Relaxed point defects in MgCdCu3In3Si4S16 (P-4)

Each is one defect in a periodic cell, named by the atoms that it adds and removes. Nearby atoms may have rearranged, and its site needn't be the most stable one. Unless it was free, the lattice is the bulk crystal's, which may come from another functional.

One In vacancy (Cd4Cu12In11Mg4S64Si16, charge -2, atomic moments summing to 0.8 μB), relaxed in r2SCAN:
111
Lattice="11.3265 0 0 0 11.3265 0 0 0 19.4887" pbc="T T T"
Mg 5.659 5.67 0.016
Cd 2.833 8.493 0.002
Cd 8.496 8.494 -0.002
Mg 0.006 11.317 0.016
S 6.91 1.501 1.45
S 1.238 7.158 1.439
S 4.427 9.83 1.439
S 1.25 1.508 1.458
S 4.415 4.153 1.458
S 10.082 4.16 1.45
S 6.918 7.174 1.46
S 10.073 9.815 1.461
Si 0.001 2.837 2.563
Si 5.665 2.824 2.563
Si 5.669 8.508 2.556
Si 11.322 8.48 2.556
S 9.964 1.606 3.641
S 7.028 4.054 3.641
S 4.291 7.282 3.615
S 1.374 9.705 3.615
S 4.297 1.614 3.655
S 1.367 4.047 3.655
S 9.967 7.263 3.655
S 7.024 9.724 3.656
Cu 8.496 2.83 4.935
Cu 2.833 8.495 4.929
Cu 8.496 8.494 4.94
In 0.044 0.004 4.986
Cu 2.833 2.831 4.974
In 0.032 5.668 5.031
In 5.621 5.657 4.985
In 5.632 11.32 5.031
S 1.627 1.364 6.273
S 7.295 1.375 6.261
S 4.038 4.298 6.273
S 9.697 4.285 6.261
S 7.278 7.032 6.253
S 1.652 7.055 6.259
S 4.014 9.933 6.26
S 9.711 9.957 6.252
Si 8.507 0.005 7.36
Si 2.899 0.052 7.431
Si 2.766 5.61 7.431
Si 8.484 5.657 7.358
S 4.196 6.864 8.448
S 9.868 6.872 8.437
S 1.469 10.122 8.447
S 7.123 10.118 8.439
S 9.877 1.203 8.451
S 4.155 1.292 8.47
S 1.509 4.369 8.468
S 7.115 4.46 8.45
Cu 5.593 0.063 9.655
Cu 0.07 5.599 9.651
In 2.832 8.494 9.722
In 8.495 8.494 9.737
Cu 0.047 0.055 9.822
In 8.496 2.831 9.762
Cu 5.616 5.6 9.82
S 1.278 1.471 11.042
S 6.871 1.465 11.042
S 4.386 4.191 11.047
S 10.121 4.196 11.043
S 1.202 7.108 11.029
S 4.463 9.879 11.029
S 6.882 7.12 11.053
S 10.107 9.867 11.055
Si 0.046 2.759 12.052
Si 5.62 2.901 12.054
Si 0.001 8.478 12.117
Si 5.665 8.51 12.118
S 4.302 1.635 13.213
S 9.929 1.648 13.23
S 1.363 4.026 13.212
S 7.065 4.011 13.231
S 4.295 7.302 13.226
S 9.958 7.275 13.235
S 1.371 9.686 13.225
S 7.037 9.711 13.234
In 5.657 0.042 14.494
In 11.324 0.029 14.454
Cu 2.832 2.831 14.508
In 0.01 5.618 14.495
In 5.669 5.631 14.453
Cu 2.833 8.494 14.546
Cu 8.497 8.493 14.542
Cu 8.497 2.829 14.562
S 1.613 1.367 15.832
S 4.052 4.294 15.832
S 1.609 7.025 15.844
S 7.265 7.023 15.833
S 4.058 9.962 15.843
S 9.728 9.964 15.833
S 7.279 1.371 15.875
S 9.713 4.29 15.875
Si 2.84 5.662 16.92
Si 8.484 5.668 16.929
Si 2.825 11.325 16.919
Si 8.508 11.319 16.929
S 4.153 1.247 18.026
S 9.829 1.234 18.048
S 1.512 4.414 18.027
S 7.162 4.427 18.049
S 4.16 6.907 18.036
S 9.817 6.916 18.027
S 1.505 10.08 18.036
S 7.175 10.071 18.027
Mg 5.67 0.004 19.47
Cd 2.833 2.83 19.487
Cd 8.496 2.83 19.485
Mg 11.321 5.657 19.471

One interstitial S atom (Cd4Cu12In12Mg4S65Si16, charge -2), relaxed in r2SCAN:
113
Lattice="11.3265 0 0 0 11.3265 0 0 0 19.4887" pbc="T T T"
Cd 8.558 2.744 0.015
Cd 2.873 2.821 0.002
Cd 8.517 8.542 0.031
Mg 11.325 5.62 0.059
S 4.583 9.63 1.283
S 6.78 1.482 1.35
S 10.192 9.856 1.428
S 4.398 4.208 1.453
S 7.058 7.047 1.509
S 1.288 7.147 1.479
S 1.018 1.706 1.584
S 9.893 4.295 1.552
Si 5.617 2.822 2.5
Si 5.746 8.405 2.493
Si 0.039 8.496 2.534
Si 11.129 2.961 2.659
S 4.235 1.627 3.619
S 4.325 7.273 3.64
S 1.405 9.722 3.644
S 7.056 9.691 3.62
S 6.988 4.001 3.657
S 1.255 4.111 3.75
S 9.973 7.342 3.685
S 9.811 1.683 3.76
In 11.307 0.036 4.874
Cu 2.798 2.865 4.944
In 5.657 5.655 4.946
Cu 2.862 8.503 4.937
In 5.649 11.32 4.867
In 11.292 5.748 5.049
Cu 8.478 8.523 4.978
Cu 8.387 2.87 5.072
S 1.604 1.372 6.251
S 7.19 1.355 6.316
S 4.033 4.309 6.278
S 9.67 4.33 6.325
S 7.254 7.047 6.279
S 1.639 7.091 6.317
S 4.067 9.968 6.258
S 9.71 9.99 6.262
Si 2.833 0.007 7.335
Si 8.474 0.007 7.358
Si 2.843 5.692 7.382
Si 8.46 5.699 7.406
S 4.208 1.223 8.426
S 9.846 1.231 8.443
S 1.474 10.11 8.436
S 1.47 4.471 8.462
S 7.102 4.485 8.51
S 4.22 6.892 8.485
S 9.84 6.915 8.483
S 7.124 10.107 8.466
Cu 0.005 0.006 9.727
Cu 5.655 0.012 9.763
In 2.869 2.849 9.757
In 8.485 2.839 9.787
Cu 5.668 5.709 9.84
Cu 11.319 5.685 9.762
In 2.852 8.523 9.796
In 8.486 8.529 9.833
S 1.261 1.446 11.021
S 6.891 1.45 11.082
S 4.472 4.188 11.104
S 10.142 4.187 11.064
S 1.211 7.142 11.066
S 6.869 7.189 11.143
S 4.436 9.912 11.098
S 10.127 9.903 11.088
Si 0.047 2.8 12.135
Si 5.673 2.797 12.213
Si 0.011 8.518 12.18
Si 5.658 8.579 12.255
S 10.035 1.567 13.209
S 1.404 4.028 13.214
S 4.28 7.276 13.234
S 9.951 7.294 13.237
S 4.321 1.572 13.278
S 7.052 4.044 13.262
S 1.394 9.702 13.266
S 6.93 9.809 13.392
Cu 2.807 2.769 14.55
Cu 8.66 2.912 14.458
In 0.013 5.644 14.512
Cu 8.453 8.533 14.535
In 5.671 5.689 14.568
Cu 2.826 8.446 14.59
In 0.052 11.299 14.671
In 5.566 0.155 15.011
S 7.641 1.355 15.769
S 4.021 4.31 15.789
S 1.596 6.972 15.849
S 1.645 1.34 15.93
S 9.773 4.293 15.876
S 7.313 7.023 15.877
S 9.756 9.862 15.876
S 3.998 9.794 15.966
Si 2.828 5.626 16.946
Si 8.526 5.646 16.971
Si 8.648 11.303 16.989
S 4.662 1.386 17.119
Si 2.894 11.299 17.121
S 1.25 9.759 17.641
S 7.208 4.362 18.031
S 1.506 4.369 18.054
S 4.146 6.85 18.061
S 9.84 6.894 18.079
S 7.227 10.141 18.067
S 9.975 1.163 18.156
Mg 5.442 0.16 19.168
S 2.917 0.336 19.302
Cd 2.697 8.556 19.318
Mg 0.367 11.221 19.434
Mg 5.725 5.656 19.476

One interstitial S atom (Cd4Cu12In12Mg4S65Si16, charge -1, atomic moments summing to 0.7 μB), relaxed in r2SCAN:
113
Lattice="11.3265 0 0 0 11.3265 0 0 0 19.4887" pbc="T T T"
Cd 8.543 2.768 0.025
Mg 11.304 5.66 0.066
Cd 8.547 8.537 0.059
Cd 2.73 3.021 0.207
S 4.527 9.711 1.329
S 6.814 1.503 1.388
S 10.22 9.873 1.405
S 4.432 4.259 1.52
S 9.935 4.257 1.545
S 1.291 7.15 1.491
S 7.013 7.101 1.496
S 1.056 1.64 1.613
Si 5.638 2.835 2.54
Si 5.714 8.45 2.509
Si 0.047 8.514 2.541
Si 11.143 2.92 2.676
S 4.247 1.637 3.633
S 4.313 7.295 3.648
S 7.046 9.717 3.62
S 7.009 4.02 3.678
S 1.261 4.09 3.743
S 9.969 7.35 3.663
S 1.405 9.732 3.661
S 9.816 1.655 3.762
In 5.645 0.002 4.901
In 11.308 0.026 4.921
Cu 2.8 2.86 4.955
In 5.654 5.67 4.951
In 11.289 5.749 5.029
Cu 2.855 8.508 4.955
Cu 8.472 8.526 4.96
Cu 8.399 2.86 5.071
S 1.607 1.374 6.271
S 7.196 1.362 6.328
S 4.035 4.306 6.274
S 9.684 4.325 6.311
S 7.263 7.048 6.276
S 1.63 7.082 6.31
S 4.064 9.967 6.276
S 9.698 9.976 6.27
Si 2.831 0.006 7.354
Si 8.472 0.004 7.365
Si 2.835 5.681 7.374
Si 8.466 5.687 7.391
S 4.205 1.219 8.449
S 9.85 1.225 8.446
S 1.463 10.11 8.445
S 1.464 4.459 8.46
S 7.1 4.47 8.486
S 4.211 6.881 8.479
S 9.849 6.897 8.474
S 7.116 10.106 8.467
Cu 11.316 11.325 9.738
Cu 5.657 0.006 9.772
In 2.847 2.839 9.762
In 8.483 2.838 9.771
Cu 5.655 5.68 9.812
Cu 11.313 5.664 9.763
In 2.836 8.508 9.779
In 8.488 8.513 9.796
S 1.235 1.441 11.042
S 6.893 1.448 11.086
S 4.46 4.18 11.103
S 10.121 4.186 11.078
S 1.206 7.126 11.064
S 6.882 7.144 11.107
S 4.443 9.879 11.09
S 10.111 9.885 11.085
Si 0.027 2.804 12.145
Si 5.674 2.8 12.2
Si 0 8.501 12.165
Si 5.661 8.519 12.201
S 10.02 1.565 13.243
S 1.391 4.029 13.223
S 4.287 7.244 13.221
S 9.947 7.28 13.238
S 1.39 9.693 13.243
S 4.32 1.575 13.283
S 7.043 4.043 13.266
S 6.989 9.748 13.306
Cu 2.827 2.797 14.545
Cu 8.6 2.861 14.496
In 11.325 5.638 14.518
Cu 2.809 8.417 14.543
Cu 8.476 8.51 14.545
In 5.665 5.673 14.579
In 0.078 11.303 14.638
In 5.606 11.322 14.787
S 7.501 1.335 15.779
S 4.016 4.307 15.827
S 1.587 6.981 15.843
S 1.689 1.344 15.905
S 9.742 4.287 15.874
S 7.302 7.028 15.877
S 4.01 9.78 15.885
S 9.752 9.902 15.855
Si 2.812 5.642 16.957
Si 8.514 5.652 16.975
Si 2.93 11.283 17.033
Si 8.612 11.294 16.99
S 4.803 1.324 17.163
S 1.345 9.796 17.699
S 7.196 4.372 18.038
S 9.936 1.199 18.104
S 1.461 4.4 18.052
S 4.139 6.864 18.062
S 9.833 6.906 18.067
S 7.238 10.101 18.073
S 3.049 0.587 19.143
Mg 5.53 0.123 19.253
Cd 2.737 8.546 19.385
Mg 0.343 11.278 19.392
Mg 5.718 5.672 19.478

One interstitial Mg atom (Cd4Cu12In12Mg5S64Si16, charge +2), relaxed in r2SCAN:
113
Lattice="11.3265 0 0 0 11.3265 0 0 0 19.4887" pbc="T T T"
S 1.257 1.489 1.44
S 6.918 1.492 1.449
S 10.068 4.173 1.441
S 1.249 7.141 1.427
S 10.077 9.848 1.428
S 4.406 4.171 1.451
S 6.922 7.161 1.464
S 4.405 9.825 1.465
Si -0.001 2.83 2.48
Si 5.662 2.831 2.503
Si 0 8.495 2.462
Si 5.664 8.493 2.528
S 4.289 1.621 3.618
S 9.943 1.637 3.609
S 1.383 4.022 3.61
S 7.035 4.041 3.617
S 4.287 7.283 3.641
S 9.925 7.328 3.593
S 1.401 9.662 3.593
S 7.038 9.707 3.642
In 0.06 5.752 4.76
In 11.266 11.237 4.76
In 5.66 0.003 4.905
Cu 8.471 2.804 4.908
Cu 2.853 2.851 4.913
In 5.664 5.66 4.902
Cu 2.828 8.47 4.948
Cu 8.497 8.518 4.948
S 1.587 1.334 6.154
S 9.738 4.328 6.152
S 7.31 7.003 6.237
S 4.014 9.984 6.238
S 7.273 1.394 6.256
S 4.053 4.268 6.254
S 1.587 7.018 6.266
S 9.739 9.97 6.266
Si 8.481 0.006 7.303
Mg 11.324 2.831 7.344
Si 2.846 5.656 7.301
Si 8.501 5.677 7.38
Si 2.826 11.313 7.382
S 4.188 1.244 8.419
S 7.14 4.419 8.419
S 4.175 6.844 8.447
S 9.887 6.884 8.431
S 1.44 10.107 8.433
S 7.151 10.146 8.448
S 9.833 1.238 8.534
S 1.493 4.423 8.531
Cu 5.637 0.006 9.734
Cu 5.689 5.657 9.733
Cu 11.301 5.688 9.773
In 2.827 8.488 9.78
In 8.498 8.5 9.779
Cu 0.03 11.298 9.785
In 2.918 2.773 9.921
In 8.41 2.89 9.922
S 6.882 7.118 11.047
S 4.444 9.871 11.048
S 1.2 1.449 11.086
S 6.838 1.433 11.098
S 4.487 4.231 11.098
S 10.127 4.217 11.085
S 1.215 7.119 11.074
S 10.109 9.869 11.076
Si 5.662 8.494 12.149
Si -0.001 2.832 12.205
Si 5.663 2.832 12.22
Si 0 8.494 12.177
S 9.948 1.605 13.248
S 1.376 4.059 13.248
S 4.292 7.272 13.222
S 9.95 7.271 13.238
S 1.377 9.717 13.238
S 7.033 9.716 13.222
S 4.275 1.611 13.258
S 7.051 4.053 13.258
Cu 2.837 8.49 14.538
Cu 8.489 8.499 14.538
Cu 2.821 2.834 14.564
Cu 8.504 2.829 14.564
In 5.662 5.677 14.577
In 11.325 5.676 14.586
In 0.002 11.314 14.583
In 5.663 11.312 14.576
S 1.613 1.375 15.869
S 7.272 1.38 15.858
S 4.053 4.283 15.858
S 9.713 4.288 15.87
S 1.626 7.047 15.862
S 7.28 7.051 15.859
S 4.045 9.938 15.858
S 9.7 9.944 15.861
Si 8.487 0.002 16.944
Si 2.838 5.661 16.944
Si 8.491 5.67 16.946
Si 2.835 11.32 16.945
S 4.172 1.247 18.021
S 9.825 1.263 18.01
S 1.5 4.4 18.011
S 7.154 4.416 18.022
S 4.175 6.913 18.022
S 9.826 6.928 18.02
S 1.5 10.061 18.019
S 7.15 10.076 18.023
Mg 0.004 0.009 19.438
Mg 11.321 5.653 19.439
Cd 2.844 2.832 19.455
Cd 8.483 2.83 19.456
Mg 5.668 5.668 19.48
Cd 2.846 8.492 19.46
Cd 8.479 8.497 19.461
Mg 5.657 11.32 19.479

One interstitial Mg atom (Cd4Cu12In12Mg5S64Si16, charge +1, atomic moments summing to 0.7 μB), relaxed in r2SCAN:
113
Lattice="11.3265 0 0 0 11.3265 0 0 0 19.4887" pbc="T T T"
S 1.255 1.486 1.426
S 6.916 1.495 1.442
S 4.41 4.166 1.441
S 10.071 4.174 1.425
S 1.247 7.141 1.417
S 10.08 9.847 1.417
S 6.918 7.162 1.457
S 4.409 9.825 1.457
Si -0.001 2.83 2.47
Si 5.663 2.831 2.507
Si 0 8.494 2.462
Si 5.663 8.494 2.53
S 4.288 1.614 3.603
S 9.939 1.632 3.578
S 1.385 4.028 3.579
S 7.037 4.049 3.602
S 4.293 7.275 3.633
S 9.923 7.322 3.574
S 1.402 9.666 3.574
S 7.033 9.713 3.633
In 0.056 5.748 4.784
In 11.27 11.241 4.785
In 5.656 0.007 4.931
Cu 8.471 2.8 4.884
Cu 2.855 2.861 4.886
In 5.669 5.656 4.931
Cu 2.827 8.468 4.933
Cu 8.498 8.52 4.933
S 1.609 1.349 6.149
S 9.717 4.314 6.149
S 7.297 1.395 6.248
S 4.028 4.268 6.249
S 7.322 7.023 6.229
S 4.003 9.965 6.229
S 1.599 7.042 6.265
S 9.726 9.947 6.266
Si 8.493 0.003 7.306
Mg -0.001 2.831 7.341
Si 2.832 5.66 7.307
Si 8.487 5.673 7.375
Si 2.839 11.316 7.375
S 4.208 1.236 8.401
S 7.117 4.426 8.401
S 4.178 6.833 8.448
S 9.884 6.868 8.426
S 1.443 10.121 8.429
S 7.149 10.157 8.449
S 9.846 1.229 8.53
S 1.478 4.434 8.53
Cu 5.631 0.005 9.734
Cu 5.697 5.66 9.733
Cu 11.296 5.695 9.785
In 2.826 8.487 9.774
In 8.502 8.5 9.773
Cu 0.03 11.294 9.786
In 2.924 2.768 9.939
In 8.403 2.896 9.938
S 1.179 1.426 11.118
S 6.819 1.409 11.123
S 10.144 4.237 11.117
S 4.51 4.256 11.123
S 1.214 7.116 11.086
S 6.881 7.117 11.054
S 4.446 9.873 11.054
S 10.112 9.875 11.087
Si 5.662 8.494 12.148
Si 5.664 2.832 12.219
Si 11.324 2.832 12.212
Si 11.325 8.494 12.177
S 4.288 7.279 13.228
S 7.036 9.71 13.227
S 4.267 1.622 13.27
S 9.937 1.616 13.266
S 1.386 4.047 13.266
S 7.059 4.042 13.271
S 9.947 7.28 13.252
S 1.376 9.708 13.251
Cu 2.84 8.489 14.546
Cu 8.486 8.501 14.546
Cu 2.825 2.834 14.582
Cu 8.501 2.83 14.583
In 0 5.67 14.571
In 5.664 5.673 14.558
In 5.662 11.317 14.556
In 11.324 11.32 14.57
S 1.609 1.372 15.875
S 7.266 1.376 15.866
S 4.062 4.286 15.867
S 9.718 4.29 15.878
S 1.626 7.043 15.863
S 7.276 7.049 15.859
S 4.051 9.94 15.859
S 9.701 9.946 15.864
Si 8.486 0 16.943
Si 2.841 5.662 16.943
Si 8.491 5.671 16.942
Si 2.836 11.317 16.941
S 4.169 1.243 18.023
S 9.822 1.261 18.012
S 1.503 4.402 18.01
S 7.155 4.419 18.022
S 4.174 6.915 18.024
S 9.822 6.931 18.017
S 1.503 10.057 18.016
S 7.152 10.073 18.023
Mg 0.005 0.005 19.433
Mg 11.321 5.657 19.433
Cd 2.842 2.831 19.457
Cd 8.482 2.832 19.457
Mg 5.667 5.668 19.478
Cd 2.844 8.493 19.466
Cd 8.48 8.497 19.466
Mg 5.659 11.319 19.478

One interstitial Cd atom (Cd5Cu12In12Mg4S64Si16, charge +2), relaxed in r2SCAN:
113
Lattice="11.3265 0 0 0 11.3265 0 0 0 19.4887" pbc="T T T"
S 1.258 1.488 1.438
S 6.923 1.495 1.443
S 4.401 4.17 1.442
S 10.067 4.174 1.439
S 1.248 7.139 1.423
S 10.077 9.848 1.424
S 6.92 7.16 1.463
S 4.406 9.828 1.463
Si -0.001 2.83 2.475
Si 5.662 2.833 2.491
Si 0 8.494 2.457
Si 5.663 8.494 2.524
S 4.294 1.614 3.601
S 9.941 1.638 3.603
S 1.384 4.024 3.601
S 7.032 4.047 3.601
S 4.288 7.282 3.639
S 9.925 7.331 3.59
S 1.4 9.658 3.59
S 7.037 9.706 3.639
In 11.259 11.232 4.749
In 0.067 5.758 4.751
In 5.662 0.005 4.902
Cu 8.451 2.798 4.883
Cu 2.875 2.862 4.884
In 5.664 5.655 4.9
Cu 2.83 8.469 4.947
Cu 8.494 8.518 4.947
S 1.638 1.296 6.097
S 9.689 4.37 6.099
S 7.288 7.023 6.24
S 4.035 9.966 6.24
S 7.275 1.393 6.256
S 4.051 4.269 6.255
S 1.589 7.018 6.269
S 9.735 9.971 6.266
Cd -0.001 2.831 7.338
Si 2.859 5.667 7.308
Si 8.466 11.32 7.309
Si 8.484 5.695 7.376
Si 2.841 11.296 7.376
S 4.187 1.242 8.418
S 7.139 4.421 8.417
S 4.19 6.858 8.447
S 9.887 6.883 8.428
S 1.442 10.105 8.43
S 7.135 10.129 8.448
S 9.797 1.191 8.588
S 1.527 4.472 8.59
Cu 5.636 0.004 9.735
Cu 5.691 5.659 9.735
Cu 11.291 5.711 9.8
In 2.83 8.491 9.784
In 8.499 8.496 9.781
Cu 0.038 11.277 9.802
In 2.924 2.766 9.932
In 8.401 2.897 9.933
S 1.199 1.447 11.09
S 6.834 1.431 11.103
S 4.492 4.232 11.102
S 10.125 4.216 11.091
S 1.221 7.127 11.09
S 6.882 7.118 11.052
S 4.445 9.873 11.053
S 10.105 9.863 11.089
Si 5.663 2.832 12.224
Si 11.325 2.831 12.208
Si -0.001 8.495 12.192
Si 5.662 8.493 12.154
S 4.29 7.271 13.224
S 9.95 7.268 13.248
S 1.376 9.721 13.248
S 7.034 9.717 13.223
S 4.274 1.611 13.261
S 9.948 1.605 13.252
S 1.377 4.057 13.251
S 7.052 4.053 13.261
Cu 2.838 8.49 14.54
Cu 8.487 8.499 14.54
Cu 2.823 2.834 14.566
Cu 8.503 2.829 14.567
In 0.002 5.673 14.591
In 5.663 5.678 14.577
In 5.663 11.312 14.577
In 11.325 11.316 14.592
S 1.614 1.376 15.872
S 7.271 1.379 15.859
S 4.055 4.284 15.859
S 9.712 4.288 15.872
S 1.627 7.048 15.864
S 7.28 7.052 15.859
S 4.047 9.937 15.859
S 9.699 9.941 15.862
Si 8.488 0.001 16.943
Si 2.838 5.662 16.943
Si 8.49 5.671 16.947
Si 2.836 11.319 16.945
S 4.173 1.246 18.02
S 9.827 1.262 18.008
S 1.498 4.4 18.007
S 7.153 4.418 18.021
S 4.175 6.915 18.021
S 9.826 6.93 18.018
S 1.501 10.06 18.018
S 7.152 10.075 18.021
Mg 0.005 0.008 19.436
Cd 2.84 2.83 19.449
Cd 8.485 2.832 19.449
Mg 11.32 5.653 19.436
Mg 5.666 5.669 19.478
Cd 2.846 8.492 19.46
Cd 8.479 8.496 19.461
Mg 5.66 11.321 19.477

One interstitial Cd atom (Cd5Cu12In12Mg4S64Si16, charge +1, atomic moments summing to 0.6 μB), relaxed in r2SCAN:
113
Lattice="11.3265 0 0 0 11.3265 0 0 0 19.4887" pbc="T T T"
S 1.255 1.484 1.422
S 6.919 1.496 1.429
S 4.407 4.165 1.429
S 10.072 4.176 1.422
S 1.246 7.139 1.412
S 10.08 9.85 1.411
S 6.917 7.163 1.456
S 4.409 9.825 1.455
Si 0 2.83 2.467
Si 5.662 2.83 2.492
Si 5.663 8.495 2.529
Si 11.325 8.494 2.455
S 4.294 1.614 3.593
S 9.931 1.634 3.567
S 1.394 4.027 3.565
S 7.03 4.049 3.592
S 4.288 7.275 3.626
S 9.923 7.329 3.569
S 1.4 9.661 3.57
S 7.037 9.714 3.628
In 0.062 5.747 4.773
In 11.264 11.243 4.772
In 5.657 0.003 4.923
Cu 8.449 2.787 4.871
Cu 2.875 2.873 4.873
In 5.667 5.659 4.919
Cu 2.83 8.471 4.934
Cu 8.496 8.518 4.935
S 1.676 1.287 6.087
S 9.649 4.372 6.085
S 7.279 7.055 6.239
S 4.046 9.93 6.24
S 7.292 1.384 6.253
S 4.033 4.281 6.252
S 1.602 7.042 6.266
S 9.724 9.95 6.266
Cd 0.001 2.832 7.329
Si 2.855 5.686 7.318
Si 8.47 11.306 7.318
Si 8.46 5.697 7.363
Si 2.868 11.289 7.365
S 4.208 1.234 8.406
S 7.119 4.428 8.41
S 4.208 6.865 8.449
S 9.872 6.868 8.428
S 1.452 10.119 8.428
S 7.118 10.125 8.448
S 9.799 1.169 8.595
S 1.529 4.494 8.594
Cu 5.632 0.006 9.741
Cu 5.695 5.659 9.741
Cu 11.284 5.712 9.805
In 2.827 8.489 9.772
In 8.498 8.5 9.773
Cu 0.043 11.274 9.806
In 2.919 2.763 9.939
In 8.409 2.898 9.934
S 1.187 1.422 11.132
S 6.823 1.421 11.123
S 4.506 4.248 11.127
S 10.136 4.235 11.128
S 1.22 7.124 11.096
S 6.885 7.116 11.06
S 4.443 9.871 11.058
S 10.105 9.866 11.097
Si 5.665 8.495 12.149
Si 5.664 2.834 12.226
Si 11.325 2.829 12.218
Si -0.001 8.495 12.188
S 4.291 7.279 13.228
S 7.037 9.713 13.228
S 4.269 1.62 13.274
S 9.936 1.614 13.27
S 1.385 4.049 13.267
S 7.059 4.045 13.278
S 9.951 7.277 13.26
S 1.375 9.712 13.26
Cu 2.842 8.49 14.547
Cu 8.484 8.501 14.547
Cu 2.825 2.834 14.582
Cu 8.501 2.83 14.586
In 0.002 5.667 14.579
In 5.662 5.675 14.562
In 5.663 11.316 14.561
In 11.324 11.323 14.577
S 1.61 1.374 15.878
S 7.266 1.376 15.868
S 4.06 4.286 15.867
S 9.717 4.287 15.882
S 1.628 7.044 15.863
S 7.275 7.05 15.86
S 4.052 9.939 15.861
S 9.7 9.945 15.863
Si 2.84 5.663 16.943
Si 8.49 5.672 16.943
Si 2.836 11.316 16.942
Si 8.485 11.325 16.944
S 4.17 1.243 18.021
S 9.824 1.26 18.006
S 1.5 4.402 18.005
S 7.154 4.42 18.021
S 4.173 6.917 18.023
S 9.822 6.932 18.016
S 1.503 10.056 18.014
S 7.151 10.071 18.022
Mg 0.005 0.005 19.429
Mg 11.32 5.657 19.43
Cd 2.836 2.829 19.451
Cd 8.488 2.834 19.451
Mg 5.667 5.671 19.476
Cd 2.843 8.492 19.467
Cd 8.481 8.498 19.468
Mg 5.658 11.318 19.475

One interstitial Si atom (Cd4Cu12In12Mg4S64Si17, charge +4), relaxed in r2SCAN:
113
Lattice="11.3265 0 0 0 11.3265 0 0 0 19.4887" pbc="T T T"
Cd 8.486 2.769 0.016
Mg 5.665 5.631 0.008
Mg 0.03 5.652 0.049
Cd 8.505 8.484 -0.001
S 4.365 4.158 1.448
S 6.914 7.145 1.447
S 4.401 9.83 1.433
S 1.246 1.453 1.456
S 6.863 1.462 1.457
S 10.068 4.142 1.456
S 1.297 7.161 1.491
S 10.09 9.824 1.465
Si 0.004 2.807 2.506
Si 5.607 2.813 2.511
Si 0.018 8.49 2.532
Si 5.653 8.491 2.496
S 4.215 1.598 3.626
S 9.893 1.653 3.618
S 1.378 3.986 3.644
S 7.026 4.001 3.585
S 4.271 7.293 3.617
S 9.958 7.28 3.619
S 7.048 9.69 3.592
S 1.375 9.716 3.694
In 5.69 0.017 4.809
In 5.693 5.665 4.814
In 11.096 11.234 4.795
Cu 8.447 2.829 4.944
In 11.311 5.629 4.861
Cu 2.818 8.449 4.948
Cu 8.475 8.464 4.905
Cu 2.802 2.799 4.997
S 4.14 4.225 6.209
S 9.738 4.249 6.236
S 7.268 7.008 6.208
S 4.04 10.012 6.205
S 7.201 1.372 6.259
S 1.627 6.949 6.266
S 9.645 9.908 6.273
S 1.532 1.51 6.532
Si 2.945 5.611 7.219
Si 8.5 5.637 7.26
Si 2.838 11.281 7.334
Si 8.403 11.3 7.306
S 7.11 4.431 8.348
S 9.881 6.889 8.327
S 1.408 10.013 8.295
S 9.792 1.142 8.424
S 4.286 6.817 8.367
S 7.047 10.041 8.398
S 3.905 1.313 8.628
S 1.64 4.436 8.589
Si 2.018 2.343 8.662
In 2.953 8.537 9.504
In 8.439 2.82 9.641
Cu 11.213 5.605 9.633
Cu 11.303 11.188 9.625
Cu 5.709 5.613 9.716
In 8.472 8.436 9.668
Cu 5.912 11.126 9.993
S 1.208 1.609 10.569
S 4.459 4.009 10.787
S 1.258 7.101 10.86
S 10.021 4.261 10.992
S 6.894 7.047 11.038
S 10.156 9.76 10.992
S 6.888 1.493 11.063
S 4.402 9.818 11.074
Si 11.3 2.869 11.898
In 2.951 5.523 12.008
Si 5.684 8.434 12.077
Si 5.644 2.825 12.172
Si 0.02 8.46 12.17
S 10.096 1.611 13.091
S 4.271 1.562 13.183
S 7.047 4.039 13.213
S 9.983 7.2 13.181
S 6.981 9.613 13.244
S 1.426 9.691 13.152
S 1.341 3.986 13.251
S 4.336 7.203 13.354
Cu 8.566 2.774 14.437
Cu 2.862 2.729 14.537
Cu 2.811 8.519 14.55
Cu 8.535 8.453 14.501
In 0.038 11.288 14.541
In 5.664 11.319 14.568
In 11.25 5.703 14.722
In 5.8 5.509 14.776
S 1.607 1.349 15.844
S 7.353 1.344 15.762
S 3.996 4.234 15.838
S 1.652 7.022 15.839
S 4.055 9.929 15.84
S 9.735 9.922 15.793
S 9.7 4.213 15.86
S 7.357 7.027 15.878
Si 2.833 11.298 16.949
Si 8.524 11.298 16.921
Si 2.832 5.632 16.984
Si 8.529 5.621 17.005
S 4.176 1.237 17.986
S 9.839 1.234 18
S 1.48 4.39 18.024
S 7.161 4.37 18.021
S 4.191 6.888 17.998
S 9.871 6.883 18.04
S 1.492 10.037 17.994
S 7.183 10.042 17.976
Mg 5.669 11.29 19.44
Cd 2.824 2.782 19.474
Cd 2.846 8.478 19.464
Mg 0.004 11.3 19.46
